Relaxed structures: I4/mcm Ta2Si(101) on Pmna PdP2O6(210)

5 cells of Ta2Si(101) on 2 of PdP2O6(210), with [10-1] along [001]; the film is strained by +4.3% and +0.0% in the plane and −1.2% along its normal. The learned potential PET-MAD placed the film on the substrate, for up to three pairs of terminations. DFT then relaxed up to 6 Å on each side of the interface, with the rest of the substrate held and the rest of the film rigid, and the same atoms of each slab alone.

The interface (120 O, 40 P, 20 Pd, 30 Si and 60 Ta atoms), relaxed in r2SCAN+rVV10:
270
Lattice="-8.2961 0 0 -4.148 -15.3867 0 0 0 43.2" pbc="T T F"
O -8.799 -15.212 6.882
O -4.651 -15.212 6.882
O -9.866 -7.522 6.886
O -5.717 -7.522 6.886
P -12.274 -14.915 8.136
P -8.126 -14.915 8.136
O -11.234 -13.688 8.058
O -7.086 -13.688 8.058
P -6.387 -7.223 8.142
P -2.239 -7.223 8.142
O -7.423 -5.99 8.062
O -3.275 -5.99 8.062
O -9.571 -11.931 8.655
O -5.423 -11.931 8.655
Pd -10.464 -10.114 8.733
Pd -6.316 -10.114 8.733
O -9.089 -4.24 8.672
O -4.941 -4.24 8.672
Pd -8.19 -2.426 8.741
Pd -4.042 -2.426 8.741
O -7.164 -8.331 8.865
O -3.015 -8.331 8.865
O -7.348 -0.639 8.857
O -3.2 -0.639 8.857
P -10.219 -13.194 9.172
P -6.071 -13.194 9.172
P -8.438 -5.505 9.18
P -4.29 -5.505 9.18
O -9.134 -14.327 9.28
O -4.986 -14.327 9.28
O -9.522 -6.639 9.282
O -5.374 -6.639 9.282
O -10.983 -13.12 10.471
O -6.835 -13.12 10.471
O -9.578 -9.727 10.514
O -5.43 -9.727 10.514
O -7.673 -5.437 10.479
O -3.525 -5.437 10.479
O -4.939 -2.026 10.512
O -0.791 -2.026 10.512
P -10.373 -9.711 11.79
P -6.225 -9.711 11.79
O -7.256 -8.502 11.783
O -3.108 -8.502 11.783
P -8.295 -2.017 11.789
P -4.146 -2.017 11.789
O -7.263 -0.81 11.784
O -3.115 -0.81 11.784
O -11.14 -10.922 12.218
O -6.992 -10.922 12.218
O -7.526 -3.228 12.211
O -3.378 -3.228 12.211
Pd -10.324 -12.74 12.313
Pd -6.176 -12.74 12.313
Pd -8.338 -5.049 12.315
Pd -4.189 -5.049 12.315
O -9.603 -14.596 12.495
O -5.455 -14.596 12.495
O -9.063 -6.903 12.495
O -4.915 -6.903 12.495
O -9.333 -9.317 12.932
O -5.185 -9.317 12.932
P -8.296 -8.111 12.926
P -4.148 -8.111 12.926
O -5.185 -1.624 12.932
O -1.037 -1.624 12.932
P -6.222 -0.417 12.926
P -2.074 -0.417 12.926
O -9.603 -12.28 14.141
O -5.455 -12.28 14.141
O -9.064 -4.587 14.141
O -4.915 -4.587 14.141
O -7.529 -8.12 14.208
O -3.381 -8.12 14.208
O -6.989 -0.427 14.208
O -2.842 -0.427 14.208
P -10.37 -12.289 15.423
P -6.222 -12.289 15.423
O -7.259 -11.083 15.417
O -3.111 -11.083 15.417
P -8.296 -4.596 15.423
P -4.148 -4.596 15.423
O -7.259 -3.39 15.417
O -3.111 -3.39 15.417
O -11.137 -13.497 15.854
O -6.989 -13.497 15.854
O -7.529 -5.804 15.854
O -3.381 -5.804 15.854
Pd -10.37 -15.337 15.991
Pd -6.222 -15.337 15.991
Pd -8.296 -7.644 15.991
Pd -4.148 -7.644 15.991
O -9.064 -9.484 16.128
O -4.915 -9.484 16.128
O -5.455 -1.79 16.128
O -1.307 -1.79 16.128
O -9.333 -11.898 16.564
O -5.185 -11.898 16.564
P -8.296 -10.692 16.558
P -4.148 -10.692 16.558
O -9.333 -4.204 16.564
O -5.185 -4.204 16.564
P -6.222 -2.998 16.558
P -2.074 -2.998 16.558
O -9.603 -14.861 17.773
O -5.455 -14.861 17.773
O -7.529 -10.701 17.841
O -3.381 -10.701 17.841
O -9.063 -7.168 17.773
O -4.915 -7.168 17.773
O -6.989 -3.008 17.841
O -2.841 -3.008 17.841
O -11.407 -13.664 19.05
O -7.259 -13.664 19.05
O -7.259 -5.971 19.05
O -3.111 -5.971 19.05
P -10.37 -14.87 19.055
P -6.222 -14.87 19.055
P -8.296 -7.177 19.055
P -4.148 -7.177 19.055
O -7.509 -8.39 19.487
O -3.346 -8.381 19.484
Pd -6.065 -2.558 19.526
O -6.917 -0.735 19.503
O -2.772 -0.728 19.526
Pd -8.259 -10.217 19.643
O -1.262 -4.451 19.564
Pd -2.052 -2.659 19.608
O -9.088 -12.029 19.667
Pd -3.931 -10.273 19.718
O -5.413 -4.422 19.707
O -4.788 -12.05 19.898
O -5.191 -14.477 20.211
O -9.316 -14.447 20.203
P -8.298 -13.207 20.182
O -9.339 -6.82 20.207
O -5.186 -6.821 20.208
P -6.243 -5.579 20.242
P -2.073 -5.565 20.205
P -4.077 -13.317 20.321
O -4.923 -1.972 21.093
O -7.583 -13.044 21.465
O -6.971 -5.554 21.505
O -2.743 -5.423 21.495
O -1.372 -2.774 21.531
O -11.682 -13.432 21.61
O -8.753 -9.735 21.635
O -4.031 -10.031 21.784
P -5.64 -2.104 22.377
O -6.752 -0.89 22.529
O -6.892 -8.268 22.612
O -2.769 -7.978 22.598
O -2.402 -0.881 22.734
P -8.062 -9.352 22.883
O -6.258 -3.33 22.897
P -1.75 -2.361 22.876
P -3.553 -9.341 22.981
O -5.306 -6.375 23.402
O -8.225 -14.498 23.492
O -4.636 -1.586 23.526
O -9.422 -6.004 23.557
O -8.681 -2.041 23.649
Pd -7.699 -12.45 23.651
P -5.894 -7.678 23.68
P -10.102 -7.295 23.676
P -3.564 -0.47 23.701
O -7.481 -10.392 23.808
O -9.017 -8.469 23.823
P -7.602 -0.944 23.825
O -4.814 -8.821 23.855
O -2.505 -3.161 23.922
O -2.841 -10.036 24.132
O -12.333 -15.01 24.247
Pd -6.017 -4.53 24.652
Pd -9.997 -13.267 24.813
O -2.703 -7.37 24.962
O -6.752 -1.415 25.035
O -6.6 -7.816 25.078
O -3.053 -0.811 25.109
Pd -8.922 -4.29 25.402
Ta -3.24 -9.183 26.128
Ta -3.204 -2.888 26.073
Ta -7.522 -12.296 26.173
Ta -11.663 -15.189 26.321
Ta -7.371 -6.218 26.264
Si -4.922 -11.287 26.41
Si -4.723 -5.106 26.436
Si -9.063 -14.372 26.612
Si -8.977 -8.283 26.646
Si -0.791 -2.062 26.599
Ta -2.337 -6.223 26.839
Ta -6.516 -2.943 26.759
Ta -6.58 -15.348 26.938
Ta -6.426 -9.104 26.889
Ta -10.756 -12.189 27.001
Ta -4.878 -13.361 28.092
Ta -8.945 -10.335 28.099
Ta -4.801 -7.164 28.118
Ta -8.986 -4.165 28.139
Ta -4.883 -1.055 28.161
Si -6.474 -11.26 28.395
Si -2.332 -8.236 28.437
Si -6.448 -5.073 28.393
Si -2.371 -2.056 28.43
Si -10.645 -14.323 28.508
Ta -8.163 -13.286 28.828
Ta -4.03 -10.252 28.78
Ta -8.12 -7.162 28.838
Ta -4.001 -4.082 28.763
Ta -8.168 -1.035 28.802
Ta -6.537 -15.337 30.039
Ta -6.495 -9.187 30.032
Ta -2.345 -6.095 30.011
Ta -6.502 -3.026 30.044
Ta -10.68 -12.243 30.061
Si -4.043 -14.315 30.39
Si -8.163 -11.225 30.398
Si -4.003 -8.163 30.385
Si -8.143 -5.08 30.399
Si -4.008 -2.023 30.398
Ta -5.696 -12.237 30.696
Ta -9.831 -9.169 30.726
Ta -5.664 -6.09 30.71
Ta -1.523 -3.019 30.705
Ta -9.846 -15.331 30.751
Ta -8.145 -13.366 31.963
Ta -3.997 -10.289 31.963
Ta -8.145 -7.212 31.963
Ta -3.997 -4.134 31.963
Ta -8.145 -1.057 31.963
Si -5.643 -14.353 32.322
Si -9.791 -11.276 32.322
Si -5.643 -8.198 32.322
Si -1.495 -5.121 32.322
Si -5.643 -2.044 32.322
Ta -11.417 -13.362 32.675
Ta -7.269 -10.284 32.675
Ta -3.121 -7.207 32.675
Ta -7.269 -4.13 32.675
Ta -3.121 -1.052 32.675
Ta -9.79 -15.33 33.891
Ta -5.642 -12.252 33.891
Ta -9.79 -9.175 33.891
Ta -5.642 -6.098 33.891
Ta -1.494 -3.02 33.891
Si -7.326 -14.347 34.221
Si -3.178 -11.27 34.221
Si -7.326 -8.192 34.221
Si -3.178 -5.115 34.221
Si -7.326 -2.038 34.221
Ta -4.772 -15.314 34.602
Ta -8.92 -12.237 34.602
Ta -4.772 -9.16 34.602
Ta -8.92 -6.082 34.602
Ta -4.772 -3.005 34.602
Ta -11.363 -13.413 35.681
Ta -7.214 -10.336 35.681
Ta -3.066 -7.258 35.681
Ta -7.214 -4.181 35.681
Ta -3.066 -1.104 35.681
Si -8.793 -14.337 36.328
Ta -6.257 -13.287 36.259
Si -4.645 -11.259 36.328
Ta -10.405 -10.209 36.259
Si -8.793 -8.182 36.328
Ta -6.257 -7.132 36.259
Si -4.645 -5.105 36.328
Ta -2.109 -4.055 36.259
Si -8.793 -2.027 36.328
Ta -6.257 -0.977 36.259

The strained slab of I4/mcm Ta2Si(101) alone (30 Si and 60 Ta atoms), relaxed in r2SCAN+rVV10:
90
Lattice="-8.2961 0 0 -4.148 -15.3867 0 0 0 23.04" pbc="T T F"
Si -9.117 -14.296 6.504
Si -4.969 -11.219 6.504
Si -9.117 -8.142 6.504
Si -4.969 -5.064 6.504
Si -0.821 -1.987 6.504
Ta -7.397 -12.364 6.583
Ta -3.249 -9.287 6.583
Ta -7.397 -6.209 6.583
Ta -3.249 -3.132 6.583
Ta -7.397 -0.056 6.583
Ta -6.593 -15.229 7.167
Ta -10.741 -12.152 7.167
Ta -6.593 -9.074 7.166
Ta -2.445 -5.997 7.166
Ta -6.593 -2.92 7.166
Ta -4.883 -13.326 8.211
Ta -9.031 -10.249 8.211
Ta -4.883 -7.172 8.211
Ta -9.031 -4.094 8.211
Ta -4.883 -1.017 8.21
Si -10.64 -14.299 8.62
Si -6.491 -11.222 8.62
Si -2.343 -8.145 8.62
Si -6.492 -5.067 8.62
Si -2.344 -1.99 8.62
Ta -8.163 -13.317 8.953
Ta -4.015 -10.239 8.953
Ta -8.163 -7.162 8.953
Ta -4.015 -4.085 8.953
Ta -8.163 -1.008 8.953
Ta -6.525 -15.301 10.212
Ta -10.673 -12.223 10.212
Ta -6.525 -9.146 10.212
Ta -2.377 -6.069 10.212
Ta -6.525 -2.991 10.212
Si -4.031 -14.285 10.53
Si -8.179 -11.208 10.53
Si -4.031 -8.13 10.53
Si -8.179 -5.053 10.53
Si -4.031 -1.976 10.53
Ta -9.843 -15.299 10.888
Ta -5.695 -12.222 10.888
Ta -9.843 -9.144 10.888
Ta -5.695 -6.067 10.888
Ta -1.547 -2.99 10.888
Ta -8.147 -13.34 12.123
Ta -3.999 -10.263 12.123
Ta -8.147 -7.186 12.123
Ta -3.999 -4.108 12.123
Ta -8.147 -1.031 12.123
Si -5.645 -14.327 12.483
Si -9.793 -11.249 12.483
Si -5.645 -8.172 12.483
Si -1.497 -5.095 12.483
Si -5.645 -2.017 12.483
Ta -11.419 -13.336 12.836
Ta -7.271 -10.258 12.836
Ta -3.123 -7.181 12.836
Ta -7.271 -4.104 12.836
Ta -3.123 -1.026 12.836
Ta -9.792 -15.303 14.052
Ta -5.644 -12.226 14.052
Ta -9.792 -9.149 14.052
Ta -5.644 -6.071 14.052
Ta -1.496 -2.994 14.052
Si -7.328 -14.321 14.382
Si -3.18 -11.243 14.382
Si -7.328 -8.166 14.382
Si -3.18 -5.089 14.382
Si -7.328 -2.011 14.382
Ta -4.774 -15.288 14.762
Ta -8.922 -12.211 14.762
Ta -4.774 -9.133 14.762
Ta -8.922 -6.056 14.762
Ta -4.774 -2.979 14.762
Ta -11.365 -13.387 15.841
Ta -7.216 -10.309 15.841
Ta -3.068 -7.232 15.841
Ta -7.217 -4.155 15.841
Ta -3.069 -1.077 15.841
Ta -6.259 -13.26 16.42
Ta -10.407 -10.183 16.42
Ta -6.259 -7.106 16.42
Ta -2.111 -4.029 16.42
Ta -6.259 -0.951 16.42
Si -8.795 -14.31 16.489
Si -4.647 -11.233 16.489
Si -8.795 -8.156 16.489
Si -4.647 -5.078 16.489
Si -8.795 -2.001 16.489
